Relaxed point defects in TeSe2Mg3 (Cmcm)

Each is one defect in a periodic cell, named by the atoms that it adds and removes. Nearby atoms may have rearranged, and its site needn't be the most stable one. Unless it was free, the lattice is the bulk crystal's, which may come from another functional.

Se in place of one Mg atom (Mg35Se25Te12, charge +1, atomic moments summing to 0.7 μB), loosely relaxed in r2SCAN+rVV10:
72
Lattice="-11.8752 0 0 -5.9376 -10.3115 0 0 0 13.07" pbc="T T T"
Te -5.943 -10.296 0.012
Se -7.88 -6.85 0.017
Se -9.896 -3.411 0.003
Mg -13.821 -5.822 1.435
Mg -9.927 -5.834 1.441
Se -5.954 -5.694 1.608
Mg -7.92 -2.206 1.607
Mg -3.951 -2.204 1.606
Mg -15.862 -9.051 1.726
Mg -11.882 -9.064 1.698
Mg -7.893 -9.07 1.737
Mg -11.871 -2.274 1.652
Te -7.896 -4.647 3.189
Te -3.967 -4.634 3.178
Se -13.856 -7.995 3.275
Se -9.895 -8.002 3.28
Te -11.867 -4.657 3.272
Se -9.869 -1.151 3.263
Se -5.93 -1.111 3.252
Se -1.988 -1.148 3.266
Se -5.934 -8.126 3.426
Mg -11.881 -9.102 4.823
Mg -15.809 -9.145 4.868
Mg -7.944 -9.147 4.869
Mg -11.871 -2.278 4.855
Mg -7.874 -2.223 4.86
Mg -3.989 -2.231 4.859
Mg -13.822 -5.906 5.085
Mg -9.946 -5.922 5.096
Mg -5.94 -5.901 5.141
Se -9.869 -3.481 6.441
Se -2.013 -3.474 6.449
Se -5.944 -3.455 6.469
Se -15.824 -6.909 6.563
Se -11.884 -6.922 6.588
Se -7.935 -6.914 6.564
Te -11.881 -0.048 6.569
Te -7.918 -0.007 6.552
Te -3.975 -0.008 6.552
Mg -11.885 -4.5 7.997
Mg -7.93 -4.491 8.017
Mg -3.965 -4.489 8.018
Mg -5.955 -8.066 8.228
Mg -13.897 -8.04 8.213
Mg -9.883 -8.04 8.207
Mg -5.948 -1.271 8.219
Mg -1.993 -1.252 8.236
Mg -9.898 -1.25 8.238
Se -15.855 -9.178 9.814
Se -11.898 -9.183 9.767
Se -7.935 -9.178 9.819
Te -13.875 -5.657 9.803
Te -9.9 -5.662 9.809
Te -5.954 -5.66 9.794
Se -11.882 -2.321 9.775
Se -7.937 -2.291 9.774
Se -3.962 -2.287 9.774
Mg -13.834 -8.035 11.349
Mg -9.967 -8.048 11.33
Mg -5.944 -1.09 11.307
Mg -5.938 -8.024 11.41
Mg -9.907 -1.213 11.357
Mg -1.982 -1.207 11.356
Mg -11.881 -4.457 11.556
Mg -7.901 -4.432 11.568
Mg -3.984 -4.431 11.568
Se -11.871 -6.877 13.021
Se -5.939 -3.186 12.966
Te -13.892 -10.232 13.065
Te -9.875 -10.222 13.062
Se -3.966 -6.839 13.052
Se -1.975 -3.395 13.068

Se in place of one Mg atom (Mg35Se25Te12, charge -1, atomic moments summing to 0.6 μB), relaxed in r2SCAN+rVV10:
72
Lattice="-11.8752 0 0 -5.9376 -10.3115 0 0 0 13.07" pbc="T T T"
Te -13.877 -10.283 0.038
Te -9.892 -10.3 0.024
Se -11.902 -6.889 0.005
Se -13.775 -3.402 0.033
Se -9.901 -3.437 0.027
Se -5.606 -2.946 0.037
Te -11.85 -0.038 0.012
Se -8.162 -7.388 0.066
Se -6.761 -5.249 0.344
Mg -9.895 -5.901 1.492
Mg -13.914 -5.829 1.484
Mg -11.881 -9.085 1.737
Mg -15.879 -8.912 1.669
Mg -11.791 -2.301 1.67
Mg -7.831 -2.238 1.678
Mg -3.794 -2.258 1.765
Mg -7.854 -9.21 1.859
Te -7.925 -4.644 3.227
Se -13.862 -7.997 3.292
Se -9.905 -8.036 3.345
Te -11.861 -4.663 3.275
Te -3.965 -4.642 3.269
Se -1.914 -1.152 3.308
Se -9.86 -1.135 3.276
Se -5.907 -1.095 3.332
Se -5.934 -8.082 3.354
Mg -15.859 -9.123 4.817
Mg -11.89 -9.089 4.853
Mg -7.871 -9.081 4.897
Mg -5.924 -5.885 4.9
Mg -11.794 -2.296 4.873
Mg -7.9 -2.258 4.853
Mg -3.921 -2.342 4.892
Mg -13.896 -5.79 5.027
Mg -9.929 -5.864 5.059
Se -9.88 -3.451 6.533
Se -13.834 -3.423 6.534
Se -5.939 -3.441 6.517
Te -3.951 -0.022 6.522
Se -11.898 -6.889 6.57
Se -7.908 -6.876 6.554
Se -3.975 -6.884 6.57
Te -11.87 -0.042 6.583
Te -7.926 -0.006 6.561
Mg -11.889 -4.486 8.031
Mg -7.894 -4.513 8
Mg -3.952 -4.494 8.025
Mg -9.874 -8.058 8.172
Mg -13.921 -8.015 8.192
Mg -5.933 -8.049 8.235
Mg -5.909 -1.261 8.19
Mg -9.911 -1.219 8.271
Mg -1.983 -1.236 8.264
Se -15.855 -9.2 9.803
Se -11.905 -9.171 9.781
Se -7.926 -9.206 9.783
Te -13.848 -5.652 9.791
Te -9.91 -5.696 9.805
Te -5.953 -5.659 9.849
Se -11.861 -2.317 9.829
Se -7.915 -2.264 9.805
Se -3.951 -2.293 9.774
Mg -5.941 -1.07 11.299
Mg -9.997 -8.08 11.366
Mg -13.872 -8.017 11.416
Mg -8.045 -4.333 11.429
Mg -9.905 -1.215 11.404
Mg -1.983 -1.22 11.384
Mg -5.921 -8.016 11.494
Mg -11.874 -4.494 11.616
Mg -3.933 -4.489 11.663
Se -15.694 -6.919 12.929

Se in place of one Mg atom (Mg35Se25Te12, charge -3, atomic moments summing to 0.6 μB), relaxed in r2SCAN+rVV10:
72
Lattice="-11.8752 0 0 -5.9376 -10.3115 0 0 0 13.07" pbc="T T T"
Se -15.816 -6.909 0.029
Se -7.929 -6.904 0.035
Se -5.94 -3.473 0.036
Te -7.92 -0.001 0.032
Te -3.951 -0.005 0.027
Se -13.833 -3.521 0.08
Se -9.929 -3.517 0.082
Te -11.878 -0.024 0.096
Se -11.872 -7.413 1.391
Mg -5.927 -5.845 1.506
Mg -7.896 -2.285 1.642
Mg -3.967 -2.291 1.642
Mg -13.889 -5.93 1.685
Mg -9.859 -5.918 1.687
Mg -11.87 -2.353 1.725
Mg -15.767 -9.094 1.809
Mg -7.974 -9.091 1.805
Mg -11.869 -9.12 3.304
Se -5.928 -8.049 3.296
Te -7.885 -4.636 3.305
Te -3.968 -4.643 3.318
Se -5.921 -1.327 3.286
Se -9.9 -1.155 3.28
Se -1.95 -1.156 3.285
Te -11.861 -4.6 3.462
Se -14.149 -8.017 3.597
Se -9.588 -8.024 3.596
Mg -11.864 -2.259 4.924
Mg -7.937 -2.243 4.881
Mg -3.919 -2.241 4.883
Mg -7.823 -9.156 4.983
Mg -15.921 -9.149 4.983
Mg -5.931 -5.901 5.046
Mg -13.87 -5.865 5.151
Mg -9.863 -5.867 5.15
Se -9.866 -3.4 6.537
Se -2.015 -3.4 6.538
Se -7.834 -6.879 6.638
Se -4.031 -6.888 6.646
Se -11.87 -6.789 6.638
Se -5.944 -3.445 6.557
Te -7.922 -0.042 6.578
Te -3.964 -0.033 6.575
Te -11.875 -0.053 6.669
Mg -11.883 -4.503 8.006
Mg -7.866 -4.482 8.028
Mg -4.023 -4.479 8.027
Mg -13.769 -8.041 8.123
Mg -9.982 -8.05 8.15
Mg -5.944 -1.236 8.236
Mg -5.943 -7.987 8.267
Mg -9.776 -1.259 8.287
Mg -2.11 -1.255 8.282
Se -11.892 -9.321 9.677
Te -13.973 -5.625 9.65
Te -9.799 -5.621 9.655
Se -15.889 -9.214 9.832
Se -7.897 -9.206 9.819
Se -11.885 -2.255 9.833
Te -5.944 -5.677 9.932
Se -7.902 -2.343 9.898
Se -3.99 -2.339 9.888
Mg -13.962 -8.127 11.297
Mg -9.767 -8.103 11.333
Mg -11.879 -4.332 11.449
Mg -5.941 -1.164 11.414
Mg -5.936 -8.076 11.483
Mg -9.859 -1.21 11.466
Mg -2.022 -1.22 11.461
Mg -7.967 -4.531 11.623
Mg -3.918 -4.54 11.625
Se -11.873 -6.812 11.913

Te in place of one Mg atom (Mg35Se24Te13, charge +1, atomic moments summing to 0.6 μB), loosely relaxed in r2SCAN+rVV10:
72
Lattice="-11.8752 0 0 -5.9376 -10.3115 0 0 0 13.07" pbc="T T T"
Mg -13.902 -5.848 1.416
Mg -9.881 -5.836 1.454
Mg -5.953 -5.823 1.474
Mg -4.042 -2.328 1.6
Mg -15.785 -9.073 1.725
Mg -11.866 -9.073 1.689
Mg -7.93 -9.002 1.674
Mg -7.876 -2.24 1.692
Te -11.975 -2.253 1.786
Te -3.952 -4.658 3.245
Se -13.826 -7.966 3.264
Se -9.874 -7.983 3.254
Se -5.921 -7.999 3.26
Te -11.878 -4.72 3.303
Te -7.922 -4.62 3.27
Se -5.879 -1.124 3.261
Se -2.02 -1.107 3.26
Se -9.678 -1.007 3.423
Mg -11.867 -9.07 4.821
Mg -15.778 -9.022 4.869
Mg -7.864 -8.948 4.871
Mg -4.033 -2.356 4.905
Mg -7.808 -2.267 4.908
Mg -5.93 -5.818 5.04
Mg -11.761 -2.306 4.976
Mg -13.896 -5.838 5.094
Mg -9.821 -5.819 5.101
Te -17.79 -10.303 6.519
Te -9.85 -10.307 6.459
Se -11.848 -6.877 6.516
Se -13.843 -3.429 6.493
Se -9.878 -3.427 6.538
Se -5.934 -3.43 6.528
Te -13.808 -10.298 6.572
Se -15.839 -6.887 6.562
Se -7.892 -6.873 6.583
Mg -11.882 -4.496 8.029
Mg -7.936 -4.465 8.045
Mg -3.947 -4.478 8.022
Mg -9.902 -8.058 8.201
Mg -5.934 -8.076 8.213
Mg -13.832 -8.047 8.212
Mg -9.889 -1.203 8.243
Mg -5.911 -1.203 8.234
Mg -1.973 -1.218 8.223
Se -3.985 -2.304 9.746
Se -15.858 -9.2 9.816
Se -11.863 -9.198 9.792
Se -7.925 -9.209 9.802
Te -13.88 -5.699 9.766
Te -9.913 -5.671 9.807
Te -5.969 -5.679 9.752
Se -11.886 -2.313 9.792
Se -7.931 -2.311 9.797
Mg -2.01 -1.271 11.334
Mg -9.889 -1.236 11.349
Mg -5.94 -1.234 11.349
Mg -9.918 -8.056 11.385
Mg -13.867 -8.047 11.395
Mg -5.961 -7.988 11.356
Mg -4.081 -4.55 11.5
Mg -7.917 -4.495 11.535
Mg -11.926 -4.497 11.561
Se -2.186 -3.539 12.925
Te -5.934 -10.27 13.042
Se -11.889 -6.89 13.046
Se -7.926 -6.887 13.026
Se -4.008 -6.934 13.035
Se -9.907 -3.442 13.064
Se -6.004 -3.435 13.065
Te -7.906 -0.002 13.065
Te -3.948 -0.015 13.062

Mg in place of one Se atom (Mg37Se23Te12, charge +2), relaxed in r2SCAN+rVV10:
72
Lattice="-11.8752 0 0 -5.9376 -10.3115 0 0 0 13.07" pbc="T T T"
Se -5.936 -3.425 0.059
Te -7.872 -0.02 0.113
Te -3.995 -0.019 0.101
Mg -9.895 -5.806 1.441
Mg -5.931 -5.842 1.446
Mg -13.857 -5.808 1.453
Mg -8.217 -2.428 1.519
Mg -3.652 -2.427 1.513
Mg -11.875 -8.746 1.581
Mg -11.872 -2.297 1.647
Mg -15.856 -9.065 1.69
Mg -7.884 -9.066 1.684
Se -13.836 -7.976 3.269
Se -9.907 -7.985 3.269
Se -5.928 -7.997 3.263
Te -11.864 -4.655 3.264
Te -7.905 -4.624 3.259
Te -3.963 -4.618 3.259
Se -9.895 -1.16 3.269
Se -1.967 -1.153 3.253
Mg -5.965 -1.113 3.278
Mg -15.856 -9.067 4.841
Mg -7.885 -9.065 4.841
Mg -11.875 -2.299 4.879
Mg -11.871 -8.738 4.951
Mg -8.22 -2.437 5.01
Mg -3.645 -2.428 5.006
Mg -13.859 -5.807 5.073
Mg -9.89 -5.806 5.086
Mg -5.931 -5.845 5.075
Te -7.864 -0.024 6.405
Te -3.993 -0.023 6.427
Se -15.829 -6.905 6.541
Se -7.918 -6.907 6.547
Se -5.94 -3.43 6.472
Te -11.877 -0.024 6.534
Se -11.876 -6.823 6.634
Se -13.808 -3.467 6.588
Se -9.943 -3.461 6.598
Mg -7.896 -4.51 8.044
Mg -3.983 -4.507 8.041
Mg -11.883 -4.491 8.139
Mg -13.868 -8.085 8.2
Mg -9.894 -8.084 8.209
Mg -5.947 -8.059 8.197
Mg -9.885 -1.213 8.244
Mg -5.942 -1.238 8.234
Mg -1.997 -1.214 8.251
Se -15.823 -9.221 9.783
Se -11.889 -9.231 9.796
Se -7.948 -9.223 9.8
Te -13.892 -5.715 9.797
Te -9.877 -5.708 9.799
Te -5.939 -5.695 9.808
Se -11.881 -2.305 9.798
Se -7.918 -2.309 9.799
Se -3.974 -2.311 9.8
Mg -9.885 -1.211 11.343
Mg -1.995 -1.216 11.349
Mg -13.872 -8.087 11.388
Mg -9.896 -8.086 11.389
Mg -5.951 -8.06 11.401
Mg -5.94 -1.238 11.364
Mg -11.881 -4.493 11.459
Mg -7.9 -4.508 11.559
Mg -3.978 -4.507 11.559
Se -11.876 -6.827 12.969
Se -13.805 -3.467 13.004
Se -9.942 -3.458 13.003
Se -15.825 -6.91 13.057
Se -7.921 -6.908 13.058
Te -11.87 -0.023 13.057

Mg in place of one Se atom (Mg37Se23Te12, charge +4), loosely relaxed in r2SCAN+rVV10:
72
Lattice="-11.8752 0 0 -5.9376 -10.3115 0 0 0 13.07" pbc="T T T"
Te -5.939 -10.286 0.03
Te -13.812 -10.303 0.122
Te -9.933 -10.303 0.089
Se -5.941 -3.324 0.452
Mg -5.934 -5.932 1.413
Mg -13.782 -5.827 1.359
Mg -9.965 -5.818 1.353
Mg -8.417 -2.332 1.467
Mg -3.458 -2.334 1.454
Mg -11.874 -8.764 1.574
Mg -11.875 -2.284 1.644
Mg -15.842 -9.003 1.679
Mg -7.908 -9.005 1.677
Te -3.773 -4.656 3.248
Mg -5.932 -3.212 3.239
Se -13.82 -7.965 3.265
Se -9.926 -7.981 3.268
Se -5.933 -7.939 3.265
Te -8.088 -4.662 3.256
Te -11.867 -4.647 3.263
Se -9.912 -1.123 3.267
Se -1.968 -1.119 3.263
Mg -15.838 -8.999 4.852
Mg -7.907 -9 4.854
Mg -11.877 -2.284 4.885
Mg -11.872 -8.759 4.961
Mg -5.933 -5.92 5.104
Mg -8.399 -2.335 5.058
Mg -3.477 -2.332 5.071
Mg -13.783 -5.822 5.162
Mg -9.963 -5.817 5.172
Se -5.934 -3.313 6.04
Te -13.809 -10.303 6.41
Te -9.929 -10.297 6.45
Te -5.936 -10.283 6.498
Se -7.913 -6.842 6.578
Se -3.956 -6.848 6.57
Se -13.767 -3.46 6.632
Se -9.975 -3.449 6.643
Se -11.872 -6.843 6.674
Mg -7.964 -4.488 8.072
Mg -3.922 -4.481 8.057
Mg -13.888 -8.079 8.217
Mg -9.87 -8.072 8.225
Mg -5.944 -8.03 8.209
Mg -11.882 -4.48 8.185
Mg -9.911 -1.167 8.255
Mg -1.97 -1.169 8.259
Mg -5.945 -1.097 8.262
Se -15.838 -9.194 9.796
Se -11.892 -9.18 9.804
Se -7.928 -9.191 9.803
Te -13.886 -5.71 9.8
Te -9.885 -5.704 9.803
Te -5.933 -5.579 9.799
Se -11.884 -2.264 9.797
Se -7.882 -2.281 9.796
Se -4.008 -2.287 9.798
Mg -9.915 -1.171 11.341
Mg -1.97 -1.176 11.341
Mg -5.946 -1.112 11.345
Mg -13.89 -8.083 11.38
Mg -9.868 -8.079 11.378
Mg -5.945 -8.037 11.386
Mg -11.882 -4.482 11.414
Mg -7.951 -4.486 11.544
Mg -3.928 -4.482 11.548
Se -11.872 -6.853 12.928
Se -7.917 -6.856 13.021
Se -3.955 -6.859 13.023
Se -13.766 -3.465 12.96
Se -9.978 -3.45 12.954

Mg in place of one Se atom (Mg37Se23Te12, charge -2), loosely relaxed in r2SCAN+rVV10:
72
Lattice="-11.8752 0 0 -5.9376 -10.3115 0 0 0 13.07" pbc="T T T"
Te -17.799 -10.308 0.001
Te -9.846 -10.308 0.03
Se -9.924 -3.418 0.01
Se -1.996 -3.442 0.023
Te -7.9 -0.022 0.022
Mg -6.051 -5.843 1.129
Mg -13.872 -5.893 1.503
Mg -9.911 -5.823 1.488
Mg -11.825 -9.099 1.722
Mg -7.851 -8.827 1.689
Mg -7.918 -2.362 1.693
Mg -11.882 -2.253 1.685
Mg -3.932 -2.347 1.686
Mg -15.758 -9.156 1.814
Se -9.927 -7.971 3.24
Mg -5.756 -7.671 3.243
Se -13.637 -8.036 3.307
Te -4.059 -4.872 3.265
Te -7.869 -4.765 3.259
Te -11.895 -4.638 3.264
Se -9.805 -1.3 3.276
Se -5.886 -1.209 3.263
Se -1.967 -1.16 3.266
Mg -15.759 -9.144 4.723
Mg -11.805 -9.097 4.828
Mg -7.832 -8.868 4.803
Mg -7.918 -2.369 4.845
Mg -3.924 -2.352 4.841
Mg -11.882 -2.263 4.847
Mg -13.864 -5.89 5.039
Mg -9.906 -5.826 5.03
Mg -6.043 -5.839 5.383
Te -9.83 -10.305 6.488
Se -2.005 -3.451 6.508
Se -9.921 -3.431 6.524
Te -11.851 -0.017 6.539
Te -7.889 -0.033 6.52
Se -11.873 -6.9 6.561
Se -5.945 -3.433 6.557
Se -15.777 -6.889 6.676
Se -8.054 -6.822 6.769
Mg -11.893 -4.506 7.998
Mg -3.937 -4.523 8.047
Mg -7.994 -4.463 8.087
Mg -5.966 -8.064 8.198
Mg -13.89 -8.046 8.192
Mg -9.952 -8.037 8.219
Mg -9.924 -1.218 8.227
Mg -5.901 -1.211 8.219
Mg -1.943 -1.229 8.229
Se -15.856 -9.206 9.8
Se -11.9 -9.21 9.797
Se -7.954 -9.216 9.796
Te -13.845 -5.668 9.792
Te -5.958 -5.667 9.793
Te -9.99 -5.641 9.807
Se -11.901 -2.329 9.803
Se -7.943 -2.289 9.803
Se -3.96 -2.299 9.802
Mg -5.963 -8.062 11.389
Mg -13.899 -8.04 11.402
Mg -9.961 -8.046 11.377
Mg -9.937 -1.208 11.378
Mg -5.907 -1.209 11.38
Mg -1.944 -1.221 11.382
Mg -7.993 -4.451 11.507
Mg -11.901 -4.506 11.605
Mg -3.932 -4.518 11.55
Se -8.068 -6.813 12.807
Se -15.778 -6.867 12.913
Se -11.9 -6.909 13.047
Se -5.946 -3.432 13.037

Mg in place of one Se atom (Mg37Se23Te12, charge +1, atomic moments summing to 0.3 μB), loosely relaxed in r2SCAN+rVV10:
72
Lattice="-11.8752 0 0 -5.9376 -10.3115 0 0 0 13.07" pbc="T T T"
Se -5.948 -3.442 0.038
Te -7.89 -0.023 0.074
Te -4.017 -0.036 0.137
Mg -13.861 -5.817 1.461
Mg -9.881 -5.809 1.458
Mg -5.928 -5.846 1.453
Mg -8.14 -2.401 1.544
Mg -3.701 -2.444 1.624
Mg -15.846 -9.063 1.694
Mg -7.894 -9.073 1.693
Mg -11.92 -8.786 1.689
Mg -11.849 -2.283 1.66
Se -5.935 -8.008 3.263
Se -13.918 -7.902 3.264
Se -9.843 -7.915 3.267
Te -3.929 -4.709 3.259
Te -11.86 -4.641 3.264
Te -7.891 -4.62 3.259
Se -1.901 -1.151 3.258
Se -9.864 -1.146 3.267
Mg -5.772 -0.981 3.285
Mg -15.849 -9.061 4.837
Mg -7.895 -9.071 4.832
Mg -11.911 -8.763 4.837
Mg -3.713 -2.45 4.909
Mg -11.858 -2.285 4.87
Mg -8.141 -2.411 4.984
Mg -13.865 -5.808 5.066
Mg -9.875 -5.805 5.067
Mg -5.928 -5.844 5.069
Te -7.878 -0.02 6.433
Te -4.017 -0.033 6.391
Se -5.952 -3.447 6.501
Te -11.883 -0.016 6.537
Se -15.834 -6.906 6.563
Se -7.915 -6.909 6.559
Se -11.881 -6.847 6.593
Se -13.836 -3.456 6.562
Se -9.93 -3.455 6.573
Mg -7.906 -4.516 8.043
Mg -3.991 -4.508 8.035
Mg -11.889 -4.492 8.103
Mg -13.863 -8.083 8.194
Mg -9.911 -8.097 8.19
Mg -5.942 -8.055 8.198
Mg -9.884 -1.209 8.235
Mg -5.947 -1.244 8.224
Mg -2.015 -1.213 8.232
Se -15.828 -9.218 9.781
Se -11.89 -9.237 9.796
Se -7.964 -9.227 9.801
Te -13.885 -5.707 9.797
Te -9.891 -5.713 9.801
Te -5.954 -5.698 9.808
Se -11.891 -2.314 9.796
Se -7.928 -2.318 9.796
Se -3.978 -2.311 9.8
Mg -9.889 -1.211 11.345
Mg -13.869 -8.087 11.391
Mg -9.912 -8.1 11.41
Mg -5.946 -8.059 11.399
Mg -5.945 -1.248 11.375
Mg -2.013 -1.218 11.366
Mg -11.889 -4.496 11.495
Mg -7.906 -4.514 11.565
Mg -3.986 -4.508 11.568
Se -15.832 -6.914 13.034
Se -11.878 -6.857 13.007
Se -7.918 -6.914 13.045
Se -13.834 -3.462 13.035
Se -9.93 -3.456 13.027
Te -11.877 -0.019 13.053

Mg in place of one Se atom (Mg37Se23Te12, charge +3, atomic moments summing to 0.3 μB), relaxed in r2SCAN+rVV10:
72
Lattice="-11.8752 0 0 -5.9376 -10.3115 0 0 0 13.07" pbc="T T T"
Te -5.935 -10.297 0.013
Te -13.818 -10.304 0.097
Te -9.928 -10.304 0.08
Se -5.941 -3.371 0.217
Mg -5.933 -5.874 1.416
Mg -13.801 -5.827 1.394
Mg -9.947 -5.824 1.387
Mg -8.378 -2.311 1.496
Mg -3.49 -2.309 1.489
Mg -11.874 -8.814 1.588
Mg -11.872 -2.289 1.642
Mg -15.849 -9.009 1.682
Mg -7.896 -9.012 1.678
Mg -5.935 -2.845 3.24
Se -13.827 -7.973 3.267
Se -9.918 -7.985 3.268
Se -5.932 -7.931 3.265
Te -11.867 -4.655 3.262
Te -7.996 -4.624 3.26
Te -3.867 -4.609 3.259
Se -9.935 -1.113 3.269
Se -1.927 -1.113 3.26
Mg -15.848 -9.011 4.851
Mg -7.897 -9.01 4.852
Mg -11.873 -8.812 4.944
Mg -11.873 -2.291 4.888
Mg -8.362 -2.317 5.031
Mg -3.506 -2.309 5.033
Mg -5.934 -5.872 5.11
Mg -13.803 -5.825 5.133
Mg -9.945 -5.824 5.14
Se -5.94 -3.38 6.319
Te -13.813 -10.308 6.431
Te -9.927 -10.305 6.45
Te -5.939 -10.298 6.514
Se -15.827 -6.867 6.554
Se -11.875 -6.856 6.646
Se -7.92 -6.865 6.562
Se -13.783 -3.463 6.604
Se -9.967 -3.454 6.611
Mg -7.905 -4.47 8.033
Mg -3.979 -4.47 8.029
Mg -13.878 -8.07 8.217
Mg -9.885 -8.069 8.222
Mg -5.946 -8.036 8.209
Mg -11.882 -4.493 8.159
Mg -5.942 -1.179 8.244
Mg -9.904 -1.185 8.253
Mg -1.979 -1.187 8.256
Se -15.837 -9.199 9.792
Se -11.89 -9.201 9.799
Se -7.934 -9.196 9.799
Te -13.892 -5.694 9.797
Te -9.876 -5.694 9.798
Te -5.943 -5.623 9.806
Se -11.884 -2.279 9.797
Se -7.902 -2.289 9.8
Se -3.987 -2.294 9.801
Mg -9.906 -1.185 11.339
Mg -1.977 -1.187 11.341
Mg -13.88 -8.071 11.375
Mg -9.882 -8.071 11.375
Mg -5.946 -8.038 11.387
Mg -11.881 -4.496 11.433
Mg -5.942 -1.181 11.358
Mg -7.908 -4.471 11.568
Mg -3.973 -4.472 11.569
Se -15.824 -6.869 13.044
Se -11.874 -6.859 12.953
Se -7.922 -6.867 13.041
Se -13.778 -3.466 12.985
Se -9.97 -3.455 12.984

Mg in place of one Se atom (Mg37Se23Te12, charge -1, atomic moments summing to 0.3 μB), relaxed in r2SCAN+rVV10:
72
Lattice="-11.8752 0 0 -5.9376 -10.3115 0 0 0 13.07" pbc="T T T"
Te -9.854 -10.31 0.03
Se -9.913 -3.42 0.02
Se -1.995 -3.439 0.026
Te -7.901 -0.027 0.008
Mg -6.003 -5.796 1.07
Mg -13.863 -5.87 1.488
Mg -9.902 -5.831 1.489
Mg -15.798 -9.123 1.728
Mg -11.846 -9.105 1.709
Mg -7.853 -8.916 1.673
Mg -11.891 -2.264 1.678
Mg -7.923 -2.347 1.686
Mg -3.942 -2.336 1.682
Se -13.753 -8.047 3.272
Se -9.909 -8.004 3.26
Mg -5.835 -7.525 3.259
Te -4.043 -4.85 3.268
Te -7.843 -4.784 3.264
Te -11.885 -4.642 3.262
Se -9.849 -1.21 3.264
Se -5.904 -1.202 3.264
Se -1.962 -1.148 3.264
Mg -15.801 -9.122 4.81
Mg -11.842 -9.107 4.823
Mg -7.84 -8.935 4.844
Mg -7.924 -2.352 4.844
Mg -11.891 -2.27 4.847
Mg -3.937 -2.339 4.849
Mg -13.86 -5.872 5.043
Mg -9.899 -5.837 5.036
Mg -5.999 -5.792 5.454
Te -9.849 -10.309 6.497
Se -11.88 -6.913 6.543
Se -9.912 -3.432 6.508
Se -2.004 -3.444 6.503
Te -11.854 -0.028 6.549
Te -7.894 -0.034 6.522
Se -5.941 -3.414 6.572
Se -15.758 -6.907 6.678
Se -8.034 -6.844 6.748
Mg -11.89 -4.505 7.992
Mg -7.991 -4.466 8.088
Mg -3.928 -4.514 8.058
Mg -13.872 -8.056 8.203
Mg -5.957 -8.074 8.214
Mg -9.944 -8.046 8.216
Mg -9.914 -1.231 8.236
Mg -5.903 -1.209 8.231
Mg -1.96 -1.237 8.235
Se -15.845 -9.217 9.801
Se -11.892 -9.212 9.796
Se -7.943 -9.222 9.799
Te -13.828 -5.672 9.794
Te -9.983 -5.657 9.803
Te -5.953 -5.678 9.797
Se -11.896 -2.332 9.801
Se -7.935 -2.297 9.799
Se -3.957 -2.307 9.803
Mg -13.875 -8.051 11.393
Mg -9.946 -8.051 11.379
Mg -5.954 -8.073 11.378
Mg -9.922 -1.224 11.368
Mg -5.909 -1.207 11.366
Mg -1.956 -1.23 11.37
Mg -7.991 -4.461 11.509
Mg -3.924 -4.511 11.538
Mg -11.892 -4.504 11.605
Se -8.043 -6.84 12.844
Se -15.76 -6.886 12.913
Se -5.942 -3.414 13.026
Se -11.889 -6.912 13.057
Te -11.857 -0.009 13.061

Mg in place of one Te atom (Mg37Se24Te11, charge +2), relaxed in r2SCAN+rVV10:
72
Lattice="-11.8752 0 0 -5.9376 -10.3115 0 0 0 13.07" pbc="T T T"
Te -13.849 -10.261 0.006
Te -9.901 -10.267 0.001
Se -9.878 -3.409 0.013
Se -5.94 -3.409 0.038
Se -1.997 -3.411 0.024
Te -11.872 -0.062 0.009
Se -11.864 -6.729 0.174
Mg -9.625 -5.768 1.233
Mg -14.104 -5.764 1.25
Mg -5.93 -5.813 1.472
Mg -15.874 -9.094 1.678
Mg -11.866 -9.081 1.695
Mg -7.874 -9.096 1.678
Mg -11.876 -2.364 1.673
Mg -7.9 -2.225 1.663
Mg -3.959 -2.219 1.671
Mg -11.861 -5.759 3.224
Se -5.93 -7.982 3.262
Se -13.807 -7.87 3.261
Se -9.925 -7.876 3.259
Te -7.961 -4.632 3.259
Te -3.906 -4.622 3.266
Se -9.886 -1.156 3.271
Se -5.927 -1.077 3.262
Se -1.97 -1.146 3.269
Mg -11.867 -9.079 4.831
Mg -7.876 -9.091 4.85
Mg -15.868 -9.087 4.851
Mg -11.872 -2.373 4.853
Mg -7.897 -2.227 4.866
Mg -3.962 -2.22 4.863
Mg -5.932 -5.817 5.054
Mg -14.072 -5.772 5.269
Mg -9.658 -5.769 5.283
Se -11.864 -6.758 6.403
Te -13.846 -10.262 6.525
Te -9.902 -10.262 6.527
Se -9.882 -3.414 6.513
Se -5.941 -3.411 6.479
Se -1.989 -3.418 6.501
Te -11.869 -0.058 6.512
Se -7.835 -6.934 6.607
Se -4.02 -6.924 6.61
Mg -11.877 -4.446 8.045
Mg -7.877 -4.462 8.056
Mg -4.007 -4.462 8.053
Mg -5.942 -8.115 8.225
Mg -13.884 -8.037 8.229
Mg -9.888 -8.037 8.227
Mg -9.897 -1.208 8.241
Mg -5.94 -1.213 8.228
Mg -1.981 -1.205 8.236
Se -15.849 -9.218 9.795
Se -7.92 -9.218 9.794
Se -11.889 -9.131 9.817
Te -13.858 -5.662 9.805
Te -9.905 -5.669 9.804
Te -5.943 -5.682 9.792
Se -11.883 -2.304 9.798
Se -7.915 -2.288 9.795
Se -3.97 -2.287 9.787
Mg -1.985 -1.202 11.348
Mg -5.94 -8.12 11.358
Mg -13.901 -8.044 11.365
Mg -9.87 -8.044 11.37
Mg -9.893 -1.21 11.352
Mg -5.942 -1.207 11.364
Mg -7.871 -4.459 11.532
Mg -4.012 -4.457 11.533
Mg -11.876 -4.444 11.561
Se -7.824 -6.942 12.977
Se -4.028 -6.929 12.981
